Relaxed structures from a DFT study of interstitial Ta in SiC (P63mc)

They can include metastable forms and reference structures, such as a clean host or a free molecule. Learned potentials proposed many of the starting structures, and made any amorphous part.

A periodic cell (C200Si200Ta, charge +1), relaxed in HSE06:
401
Lattice="15.3638 0 0 -7.6819 13.3055 0 0 0 20.1123" pbc="T T T"
Si 1.536 7.983 -0.002
C 3.07 -0.001 1.879
C -1.535 2.66 1.879
C 1.536 2.662 1.878
C 4.601 2.662 1.873
C 7.674 2.657 1.874
C 10.753 2.658 1.877
C -3.072 5.323 1.879
C -0.001 5.323 1.884
C 3.07 5.322 1.884
C 6.138 5.324 1.877
C 9.215 5.323 1.877
C -4.609 7.986 1.879
C -1.537 7.983 1.884
C 1.535 7.982 1.886
C 4.606 7.983 1.885
C 7.676 7.985 1.878
C -3.073 10.644 1.878
C -0.002 10.642 1.884
C 3.071 10.642 1.885
C 6.143 10.643 1.883
C 9.214 10.645 1.878
C -1.54 13.298 1.873
C 1.534 13.299 1.877
C 4.607 13.3 1.878
C 7.68 13.302 1.878
Si 0.005 1.769 2.497
Si 3.069 1.772 2.504
Si 6.129 1.765 2.483
Si 9.213 1.766 2.489
Si 12.294 1.767 2.492
Si -1.535 4.435 2.503
Si 1.535 4.434 2.509
Si 4.604 4.434 2.505
Si 7.672 4.435 2.489
Si 10.755 4.435 2.492
Si -3.072 7.097 2.503
Si -0.001 7.096 2.512
Si 3.07 7.096 2.512
Si 6.142 7.096 2.508
Si 9.213 7.103 2.492
Si -4.611 9.765 2.497
Si -1.538 9.757 2.509
Si 1.535 9.756 2.512
Si 4.607 9.756 2.512
Si 7.679 9.758 2.507
Si -6.147 12.418 2.505
Si -3.077 12.416 2.504
Si -0.004 12.415 2.505
Si 3.071 12.415 2.508
Si 6.144 12.416 2.507
C 0.012 1.765 4.386
C 3.067 1.77 4.397
C 6.111 1.754 4.366
C 9.208 1.766 4.38
C 12.299 1.765 4.381
C -1.536 4.432 4.402
C 1.534 4.433 4.404
C 4.604 4.432 4.4
C 7.669 4.431 4.38
C 10.757 4.437 4.384
C -3.075 7.099 4.402
C -0.003 7.095 4.408
C 3.07 7.095 4.406
C 6.143 7.095 4.403
C 9.214 7.108 4.381
C -4.612 9.773 4.386
C -1.54 9.757 4.404
C 1.534 9.756 4.406
C 4.607 9.756 4.405
C 7.679 9.758 4.402
C -6.147 12.418 4.398
C -3.079 12.415 4.397
C -0.006 12.416 4.4
C 3.07 12.418 4.403
C 6.145 12.416 4.402
Si 7.634 2.634 4.935
Si -1.517 2.645 4.975
Si 1.539 2.659 5.019
Si 4.595 2.657 5.015
Si 10.76 2.652 4.967
Si 0.003 5.322 5.026
Si 3.07 5.322 5.024
Si 6.136 5.32 5.017
Si 9.213 5.332 4.967
Si 12.29 5.322 5.005
Si -4.613 8.008 4.974
Si -1.535 7.986 5.026
Si 1.535 7.983 5.027
Si 4.606 7.983 5.025
Si 7.676 7.987 5.019
Si -3.074 10.648 5.019
Si -0.002 10.642 5.024
Si 3.07 10.642 5.025
Si 6.143 10.643 5.024
Si 9.214 10.649 5.018
Si -4.613 13.304 5.02
Si -1.547 13.295 5.015
Si 1.53 13.299 5.017
Si 4.609 13.299 5.019
Si 7.684 13.299 5.018
C 7.551 2.586 6.833
C 10.757 2.621 6.848
C 9.184 5.345 6.848
C -1.447 2.604 6.865
C 1.547 2.655 6.907
C 4.59 2.654 6.904
C -3.058 5.331 6.914
C 0.003 5.32 6.916
C 3.07 5.32 6.911
C 6.134 5.317 6.909
C -1.537 7.987 6.916
C 1.536 7.983 6.914
C 4.607 7.983 6.913
C 7.679 7.988 6.911
C -4.614 8.09 6.865
C -0.003 10.644 6.912
C 3.071 10.644 6.913
C 6.145 10.644 6.912
C -6.15 10.658 6.906
C -3.072 10.657 6.907
C -7.673 13.295 6.906
C -4.612 13.304 6.907
C -1.552 13.292 6.904
C 1.526 13.298 6.909
C 4.611 13.301 6.911
Si 9.055 3.454 7.112
Si 7.658 0.847 7.544
Si 13.846 0.847 7.546
Si 1.54 0.883 7.543
Si 4.601 0.882 7.541
Si 10.747 0.864 7.537
Si 0.042 3.549 7.548
Si 3.07 3.546 7.542
Si 6.098 3.548 7.544
Si 12.482 3.466 7.461
Si 1.542 6.212 7.545
Si 4.6 6.21 7.543
Si 7.657 6.214 7.537
Si 10.779 6.416 7.46
Si -3.052 8.907 7.548
Si 0.005 8.874 7.545
Si 3.072 8.87 7.544
Si 6.139 8.873 7.543
Si 9.193 8.907 7.546
Si -4.611 11.537 7.543
Si -1.539 11.531 7.542
Si 1.533 11.524 7.543
Si 4.608 11.525 7.543
Si 7.681 11.531 7.542
Si -1.52 6.219 7.557
Ta 10.64 4.37 8.423
C 1.539 0.886 9.434
C 4.607 0.886 9.433
C 7.673 0.886 9.433
C 10.76 0.865 9.428
C 13.838 0.88 9.435
C 0.015 3.544 9.438
C 3.076 3.548 9.434
C 6.14 3.541 9.433
C -1.498 6.231 9.442
C 1.547 6.211 9.435
C 4.609 6.21 9.434
C 7.665 6.225 9.428
C -3.069 8.885 9.438
C 0.007 8.879 9.435
C 3.075 8.872 9.434
C 6.144 8.874 9.434
C 9.217 8.883 9.435
C -4.609 11.535 9.434
C -1.535 11.535 9.434
C 1.536 11.531 9.434
C 4.611 11.528 9.434
C 7.683 11.532 9.434
C 12.376 3.553 9.517
C 10.801 6.28 9.517
C 9.172 3.521 9.674
Si 3.074 0.001 10.06
Si -1.503 2.645 10.088
Si 7.651 2.644 10.117
Si 1.548 2.657 10.063
Si 4.604 2.657 10.061
Si 0.023 5.321 10.064
Si 3.077 5.322 10.059
Si 6.137 5.318 10.059
Si -2.983 5.374 10.142
Si -4.607 8.021 10.088
Si -1.526 8.004 10.064
Si 1.54 7.986 10.059
Si 4.609 7.984 10.058
Si 7.678 7.999 10.061
Si 0.002 10.649 10.059
Si 3.073 10.645 10.058
Si 6.147 10.645 10.058
Si -6.145 10.655 10.062
Si -3.07 10.657 10.063
Si -7.673 13.301 10.062
Si -1.543 13.304 10.061
Si 1.528 13.301 10.059
Si 4.621 13.295 10.061
Si 10.743 2.57 10.152
Si 9.133 5.358 10.152
C 0.005 0 11.946
C 3.074 0.001 11.945
C 6.144 0.001 11.946
C 9.218 0.003 11.944
C 12.297 -0.001 11.945
C 1.542 2.66 11.947
C 4.609 2.66 11.946
C 0.006 5.321 11.948
C 3.076 5.322 11.943
C 6.148 5.321 11.944
C -1.534 7.989 11.948
C 1.538 7.985 11.943
C 4.611 7.984 11.942
C 7.684 7.989 11.945
C -6.144 10.649 11.946
C 0.001 10.647 11.943
C 3.074 10.646 11.942
C 6.147 10.646 11.942
C -3.071 10.65 11.947
C 10.773 2.646 12.002
C -1.519 2.654 11.966
C 7.664 2.651 11.989
C -3.06 5.33 11.99
C 9.214 5.346 12.002
C -4.607 8.002 11.966
Si 0.014 1.769 12.586
Si 3.075 1.774 12.577
Si 6.135 1.768 12.596
Si 9.211 1.767 12.598
Si 12.313 1.763 12.602
Si -1.519 4.429 12.595
Si 1.543 4.434 12.577
Si 4.61 4.434 12.575
Si 7.672 4.432 12.598
Si 10.759 4.438 12.593
Si -3.07 7.114 12.595
Si 0.003 7.098 12.576
Si 3.075 7.097 12.573
Si 6.147 7.098 12.574
Si 9.219 7.121 12.602
Si -4.607 9.772 12.586
Si -1.534 9.764 12.577
Si 1.538 9.759 12.573
Si 4.611 9.758 12.572
Si 7.683 9.763 12.575
Si -6.143 12.42 12.576
Si -3.072 12.421 12.576
Si -0.001 12.42 12.575
Si 3.075 12.419 12.574
Si 6.15 12.417 12.575
C 0.006 1.772 14.473
C 3.074 1.774 14.466
C 6.14 1.771 14.479
C 9.218 1.772 14.48
C 12.3 1.77 14.484
C -1.531 4.433 14.478
C 1.539 4.435 14.466
C 4.61 4.435 14.465
C 7.68 4.436 14.48
C 10.757 4.436 14.478
C -3.071 7.102 14.478
C 0.001 7.097 14.465
C 3.074 7.097 14.463
C 6.147 7.097 14.464
C 9.22 7.107 14.484
C -4.608 9.764 14.473
C -1.535 9.76 14.466
C 1.537 9.758 14.463
C 4.61 9.758 14.462
C 7.683 9.76 14.465
C -6.144 12.419 14.466
C -3.072 12.42 14.466
C 0.001 12.42 14.465
C 3.074 12.42 14.464
C 6.148 12.418 14.465
Si 3.074 0.001 15.087
Si -1.529 2.659 15.098
Si 1.54 2.661 15.089
Si 4.607 2.662 15.091
Si 7.679 2.659 15.095
Si 10.758 2.659 15.094
Si -3.069 5.325 15.093
Si 0.005 5.324 15.091
Si 3.074 5.324 15.086
Si 6.144 5.324 15.091
Si 9.218 5.326 15.094
Si -4.607 7.991 15.097
Si -1.533 7.987 15.091
Si 1.538 7.984 15.085
Si 4.609 7.984 15.084
Si 7.68 7.988 15.092
Si -6.146 10.647 15.089
Si -3.071 10.648 15.089
Si 0.002 10.645 15.086
Si 3.074 10.644 15.084
Si 6.146 10.645 15.086
Si -7.68 13.304 15.089
Si -1.537 13.304 15.091
Si 1.537 13.303 15.091
Si 4.612 13.302 15.093
C 0 -0.001 16.973
C 3.072 0 16.971
C -1.534 2.661 16.978
C 1.537 2.662 16.972
C 4.607 2.662 16.973
C 7.681 2.661 16.976
C 10.756 2.661 16.976
C -3.071 5.323 16.976
C 0.002 5.324 16.974
C 3.073 5.324 16.97
C 6.144 5.324 16.973
C 9.218 5.324 16.976
C -4.608 7.986 16.978
C -1.534 7.985 16.974
C 1.537 7.984 16.97
C 4.608 7.984 16.969
C 7.68 7.985 16.975
C -6.147 10.645 16.973
C -3.072 10.645 16.972
C 0.001 10.644 16.97
C 3.073 10.644 16.969
C 6.145 10.644 16.97
C -1.536 13.304 16.973
C 1.537 13.303 16.973
C 4.61 13.303 16.975
Si 1.536 0.887 17.598
Si 4.608 0.887 17.597
Si 7.682 0.885 17.598
Si 10.755 0.885 17.599
Si 13.828 0.886 17.6
Si 0.002 3.55 17.601
Si 6.144 3.549 17.598
Si 9.218 3.548 17.599
Si 12.292 3.548 17.6
Si 3.072 3.55 17.598
Si -1.534 6.211 17.6
Si 1.537 6.211 17.599
Si 4.607 6.211 17.598
Si 7.68 6.211 17.599
Si 10.755 6.211 17.6
Si -3.071 8.872 17.601
Si 0.002 8.871 17.599
Si 3.072 8.87 17.598
Si 6.143 8.871 17.599
Si 9.217 8.872 17.6
Si -4.609 11.532 17.598
Si -1.535 11.53 17.598
Si 1.537 11.529 17.598
Si 4.608 11.529 17.599
Si 7.68 11.531 17.598
C 1.535 0.887 19.489
C 4.608 0.886 19.487
C 7.681 0.884 19.488
C 10.754 0.885 19.489
C 13.826 0.886 19.49
C 0 3.549 19.49
C 6.143 3.549 19.488
C 9.217 3.547 19.489
C 12.291 3.548 19.49
C 3.07 3.551 19.487
C -1.536 6.21 19.491
C 1.536 6.21 19.491
C 4.606 6.211 19.489
C 7.679 6.21 19.489
C 10.754 6.209 19.49
C -3.072 8.87 19.49
C 0 8.87 19.491
C 3.071 8.87 19.49
C 6.142 8.871 19.489
C 9.216 8.87 19.49
C -4.61 11.531 19.489
C -1.536 11.528 19.487
C 1.536 11.528 19.489
C 4.607 11.528 19.489
C 7.679 11.53 19.488
Si 3.071 -0.001 20.106
Si -1.535 2.661 20.105
Si 1.536 2.662 20.105
Si 4.604 2.662 20.101
Si 7.678 2.659 20.1
Si 10.754 2.659 20.103
Si -3.072 5.323 20.105
Si 0 5.323 20.109
Si 3.071 5.323 20.109
Si 6.141 5.324 20.104
Si 9.216 5.323 20.103
Si -4.609 7.985 20.105
Si -1.536 7.984 20.109
Si 4.607 7.983 20.11
Si 7.678 7.985 20.105
Si -3.072 10.644 20.105
Si 0 10.642 20.109
Si 3.071 10.642 20.11
Si 6.143 10.643 20.109
Si 9.216 10.645 20.105
Si -1.538 13.301 20.101
Si 1.535 13.301 20.104
Si 4.608 13.302 20.105
Si 7.681 13.303 20.105

A periodic cell (C200Si200Ta, charge +3), relaxed in DD-r2SCAN (15.1% exact exchange):
401
Lattice="15.3472 0 0 -7.6736 13.291 0 0 0 20.0951" pbc="T T T"
C 9.201 5.212 1.834
C 10.719 7.937 1.828
C 9.163 10.632 1.828
C -2.947 10.704 1.775
C 6.044 10.68 1.834
C 6.143 0.005 1.877
C 12.263 0.007 1.876
C 7.667 2.641 1.876
C 10.741 2.643 1.876
C 1.531 2.656 1.883
C 4.6 2.653 1.882
C 13.808 2.656 1.881
C -0.005 5.316 1.883
C 3.066 5.315 1.883
C 6.136 5.312 1.882
C 12.271 5.312 1.882
C -1.548 7.977 1.883
C 1.528 7.975 1.882
C 4.599 7.976 1.882
C 7.671 7.974 1.878
Si -4.458 9.832 1.91
C 0.006 10.634 1.877
C 3.05 10.636 1.876
C -4.61 13.279 1.883
C 1.53 13.289 1.878
C 7.666 13.288 1.882
Si 9.171 6.896 2.376
Si 7.488 9.812 2.376
Si -0.004 1.78 2.512
Si 3.065 1.777 2.513
Si 6.135 1.768 2.51
Si 9.205 1.763 2.51
Si 12.274 1.771 2.51
Si -1.53 4.424 2.512
Si 1.532 4.429 2.513
Si 4.593 4.424 2.512
Si 7.643 4.387 2.509
Si 10.763 4.389 2.51
Si -3.053 7.069 2.518
Si 0.001 7.083 2.513
Si 3.057 7.083 2.512
Si 6.108 7.072 2.52
Si -1.503 9.744 2.507
Si 1.529 9.746 2.51
Si 4.55 9.743 2.509
Si -6.148 12.43 2.518
Si -3.056 12.435 2.507
Si 0.001 12.406 2.51
Si 3.059 12.408 2.51
Si 6.113 12.444 2.51
Ta 9.487 9.022 3.475
C -0.003 1.78 4.402
C 3.069 1.775 4.403
C 6.136 1.771 4.401
C 9.206 1.77 4.401
C 12.276 1.772 4.4
C -1.53 4.425 4.402
C 1.534 4.431 4.403
C 4.601 4.428 4.402
C 7.672 4.429 4.397
C 10.746 4.423 4.398
C -3.048 7.067 4.415
C 0.002 7.088 4.403
C 3.065 7.088 4.402
C 6.12 7.078 4.406
C 9.193 7.074 4.414
C -1.544 9.747 4.402
C 1.531 9.746 4.401
C 4.602 9.747 4.397
C 7.653 9.742 4.414
C -6.147 12.436 4.415
C -3.075 12.398 4.402
C -0.003 12.404 4.402
C 3.066 12.405 4.401
C 6.133 12.413 4.399
C -4.571 9.767 4.686
Si 3.081 0.022 5.04
Si 6.148 0.005 5.034
Si 9.206 -0.001 5.029
Si 12.264 0.007 5.031
Si 15.323 0.031 5.04
Si 7.673 2.648 5.03
Si 10.741 2.644 5.031
Si 1.534 2.663 5.031
Si 4.604 2.659 5.03
Si 13.809 2.657 5.03
Si 0.003 5.314 5.031
Si 3.066 5.315 5.029
Si 6.128 5.3 5.034
Si 9.212 5.271 5.036
Si 12.292 5.281 5.04
Si -1.51 7.974 5.04
Si 1.535 7.975 5.03
Si 4.584 7.975 5.034
Si 0.008 10.639 5.034
Si 3.059 10.639 5.03
Si 6.1 10.659 5.036
Si 7.597 7.931 5.106
Si -3.001 10.673 5.114
Si -4.497 7.853 5.206
Si -6.192 10.788 5.206
C 3.071 0.002 6.917
C 6.14 0.002 6.914
C 9.208 0 6.909
C 12.276 0.002 6.91
C 15.342 0.005 6.917
C -1.535 2.659 6.909
C 1.535 2.659 6.909
C 4.604 2.66 6.909
C 7.673 2.66 6.908
C 10.743 2.657 6.91
C 0 5.317 6.909
C 3.07 5.317 6.908
C 6.14 5.316 6.91
C 9.213 5.319 6.911
C 12.279 5.31 6.917
C -1.533 7.976 6.917
C 1.535 7.975 6.909
C 4.604 7.977 6.91
C 7.673 7.975 6.943
C 0.002 10.634 6.914
C 3.07 10.633 6.908
C 6.143 10.637 6.911
C 10.755 7.952 7.006
C -3.046 10.647 6.969
C -6.154 10.656 7.007
Si 4.61 0.893 7.549
Si 7.676 0.888 7.544
Si 10.74 0.885 7.544
Si 13.805 0.894 7.549
Si 0 3.545 7.544
Si 3.069 3.546 7.543
Si 6.138 3.542 7.545
Si 9.208 3.535 7.546
Si 12.28 3.536 7.548
Si 1.536 6.203 7.543
Si 4.601 6.201 7.545
Si 0.008 8.863 7.549
Si 3.066 8.862 7.545
Si 1.537 11.521 7.544
Si 4.595 11.525 7.546
Si 1.533 0.894 7.55
Si -1.529 6.198 7.55
Si 7.671 6.188 7.561
Si 10.751 6.164 7.593
Si -3.039 8.869 7.591
Si 6.124 8.867 7.561
Si 9.202 8.858 7.587
Si -4.583 11.542 7.591
Si -1.512 11.533 7.576
Si 7.643 11.546 7.593
C 1.534 0.887 9.433
C 4.605 0.888 9.432
C 7.675 0.888 9.429
C 10.743 0.887 9.428
C 13.811 0.888 9.431
C 0 3.545 9.428
C 3.069 3.545 9.428
C 6.139 3.545 9.428
C 9.208 3.544 9.429
C 12.278 3.543 9.431
C -1.535 6.203 9.433
C 1.535 6.203 9.428
C 4.605 6.204 9.428
C 7.675 6.2 9.437
C 0.001 8.862 9.432
C 3.069 8.861 9.428
C 6.137 8.864 9.437
C -1.525 11.525 9.45
C 1.536 11.52 9.429
C 4.603 11.52 9.429
C 10.743 6.192 9.457
C -3.064 8.863 9.457
C 9.208 8.861 9.452
C -4.6 11.524 9.457
C 7.664 11.526 9.457
Si -0.004 0.01 10.065
Si 3.071 0.01 10.065
Si 6.143 0.007 10.061
Si 9.209 0.001 10.052
Si 12.276 0.002 10.054
Si -1.534 2.66 10.055
Si 1.535 2.662 10.054
Si 4.603 2.661 10.053
Si 7.673 2.658 10.053
Si 10.743 2.657 10.053
Si -3.063 5.309 10.065
Si 0.003 5.316 10.054
Si 3.068 5.317 10.052
Si 6.135 5.314 10.056
Si 9.205 5.309 10.067
Si -4.601 7.971 10.071
Si -1.526 7.972 10.065
Si 1.536 7.973 10.053
Si 4.6 7.974 10.056
Si 7.668 7.972 10.065
Si -6.141 10.639 10.071
Si -3.06 10.639 10.073
Si 0.007 10.634 10.061
Si 3.068 10.633 10.053
Si 6.13 10.635 10.067
C -0.001 0.004 11.94
C 3.069 0.004 11.94
C 6.139 0.004 11.937
C 9.208 0.001 11.931
C 12.277 0.001 11.932
C -1.534 2.659 11.934
C 1.534 2.66 11.934
C 4.603 2.66 11.933
C 7.673 2.659 11.932
C 10.742 2.658 11.932
C -3.067 5.315 11.94
C 0.001 5.316 11.934
C 3.069 5.317 11.933
C 6.137 5.316 11.934
C 9.206 5.314 11.941
C -4.604 7.974 11.943
C -1.532 7.973 11.94
C 1.536 7.974 11.933
C 4.602 7.974 11.934
C 7.671 7.974 11.939
C -6.14 10.635 11.943
C -3.067 10.635 11.945
C 0.003 10.632 11.937
C 3.07 10.633 11.932
C 6.135 10.633 11.941
Si 0 1.777 12.564
Si 3.069 1.777 12.563
Si 6.138 1.776 12.56
Si 9.208 1.772 12.559
Si 12.278 1.773 12.56
Si -1.531 4.429 12.564
Si 1.535 4.431 12.562
Si 4.602 4.431 12.561
Si 7.67 4.429 12.562
Si 10.744 4.428 12.563
Si -3.066 7.086 12.565
Si 0.004 7.087 12.563
Si 3.068 7.087 12.561
Si 6.135 7.087 12.562
Si 9.206 7.087 12.564
Si -4.603 9.748 12.565
Si -1.531 9.746 12.564
Si 1.537 9.745 12.56
Si 4.6 9.746 12.562
Si 7.67 9.747 12.564
Si -6.14 12.41 12.565
Si -3.068 12.41 12.564
Si 0.001 12.406 12.56
Si 3.069 12.405 12.559
Si 6.137 12.408 12.563
C 6.137 1.776 14.446
C 9.207 1.773 14.448
C 12.278 1.773 14.447
C 7.67 4.43 14.45
C 6.135 7.087 14.449
C -1.533 9.746 14.45
C 1.536 9.744 14.446
C 4.602 9.745 14.45
C -3.07 12.408 14.45
C 0 12.406 14.447
C 3.069 12.405 14.448
C 0 1.775 14.451
C 3.068 1.776 14.451
C -1.533 4.43 14.451
C 1.534 4.431 14.451
C 4.602 4.431 14.45
C 10.743 4.43 14.45
C -3.068 7.087 14.451
C 0.002 7.087 14.451
C 3.068 7.087 14.45
C 9.206 7.088 14.45
C -4.604 9.747 14.451
C 7.671 9.746 14.45
C -6.14 12.408 14.451
C 6.138 12.406 14.45
Si -0.002 0.005 15.063
Si 3.069 0.005 15.062
Si 6.14 0.006 15.059
Si 9.208 0 15.064
Si 12.276 0.002 15.063
Si -1.535 2.659 15.068
Si 1.534 2.661 15.069
Si 4.603 2.66 15.067
Si 7.671 2.658 15.063
Si 10.743 2.657 15.063
Si -3.067 5.313 15.063
Si 0.001 5.316 15.069
Si 3.068 5.316 15.069
Si 6.135 5.315 15.066
Si 9.206 5.313 15.061
Si -4.604 7.973 15.057
Si -1.531 7.973 15.062
Si 1.535 7.974 15.067
Si 4.6 7.973 15.066
Si 7.669 7.972 15.059
Si -6.141 10.635 15.057
Si -3.067 10.635 15.058
Si 0.005 10.632 15.059
Si 3.067 10.632 15.063
Si 6.134 10.633 15.061
C -0.002 0.005 16.948
C 3.068 0.005 16.948
C 6.139 0.008 16.941
C 9.207 0 16.95
C 12.276 0.003 16.948
C 7.67 2.657 16.948
C 10.744 2.656 16.948
C -3.067 5.313 16.948
C 9.205 5.312 16.948
C -1.532 7.972 16.948
C 7.667 7.972 16.946
C 10.742 7.971 16.946
C -3.065 10.636 16.946
C 0.007 10.63 16.941
C 3.066 10.631 16.948
C 6.132 10.633 16.948
C 9.205 10.635 16.946
C -1.536 2.658 16.954
C 1.533 2.659 16.955
C 4.602 2.659 16.954
C 0 5.316 16.955
C 3.067 5.316 16.956
C 6.135 5.315 16.953
C 1.534 7.973 16.954
C 4.6 7.973 16.953
Si -3.063 8.858 17.549
Si 9.202 8.858 17.542
Si -4.604 11.526 17.549
Si -1.516 11.53 17.541
Si 1.532 0.89 17.574
Si 4.604 0.888 17.572
Si 7.674 0.887 17.57
Si 10.741 0.885 17.572
Si 13.809 0.888 17.574
Si -0.001 3.544 17.579
Si 3.067 3.545 17.579
Si 6.136 3.542 17.575
Si 9.206 3.533 17.562
Si 12.277 3.541 17.574
Si -1.533 6.2 17.574
Si 1.533 6.202 17.579
Si 4.6 6.201 17.577
Si 7.668 6.197 17.563
Si 10.745 6.191 17.552
Si 0.002 8.861 17.572
Si 3.066 8.861 17.575
Si 6.131 8.86 17.563
Si 1.535 11.52 17.57
Si 4.593 11.524 17.562
Si 7.664 11.527 17.552
C 10.741 6.185 19.448
C -3.065 8.863 19.449
C 9.198 8.855 19.442
C -4.601 11.523 19.449
C -1.495 11.542 19.422
C 7.657 11.527 19.448
C 1.532 0.885 19.471
C 4.603 0.884 19.47
C 7.675 0.888 19.465
C 10.739 0.885 19.466
C 13.808 0.886 19.47
C -0.003 3.543 19.473
C 3.067 3.543 19.473
C 6.137 3.542 19.471
C 9.206 3.525 19.453
C 12.275 3.542 19.47
C -1.538 6.202 19.471
C 1.532 6.202 19.473
C 4.602 6.202 19.473
C 7.671 6.196 19.467
C -0.003 8.862 19.47
C 3.066 8.861 19.471
C 6.132 8.863 19.467
C 1.536 11.52 19.465
C 4.586 11.527 19.453
Si 9.204 5.283 20.031
Si 7.663 7.969 20.044
Si 10.738 7.955 19.997
Si 6.107 10.647 20.031
Si 9.188 10.639 19.996
Si -3.008 10.669 19.971
Si -0.006 0.009 20.081
Si 3.067 0.008 20.08
Si 6.145 0.011 20.079
Si 9.207 0 20.084
Si 12.27 0.005 20.081
Si 10.743 2.65 20.081
Si -1.536 2.658 20.088
Si 1.532 2.661 20.089
Si 4.6 2.658 20.088
Si 7.669 2.651 20.082
Si -3.065 5.308 20.081
Si 0 5.314 20.089
Si 3.064 5.314 20.09
Si 6.129 5.31 20.084
Si -1.53 7.97 20.08
Si 1.532 7.972 20.088
Si 4.593 7.97 20.084
Si 0.012 10.634 20.079
Si 3.06 10.633 20.082
